Relaxed crystal structures

Ag2ZnSnTe3S (Cm), relaxed in HSEsol:
{"group": "Cm", "cell": {"a": 8.402, "b": 8.624, "c": 7.574, "beta": 123.39}, "sites": [["Ag", "4b", 0, 0.2241, 0], ["Zn", "2a", 0.4627, 0, 0.4606], ["Sn", "2a", 0.9976, 0, 0.4733], ["Te", "2a", 0.6038, 0, 0.2178], ["Te", "4b", 0.1099, 0.2604, 0.7211], ["S", "2a", 0.1271, 0, 0.2509]]}
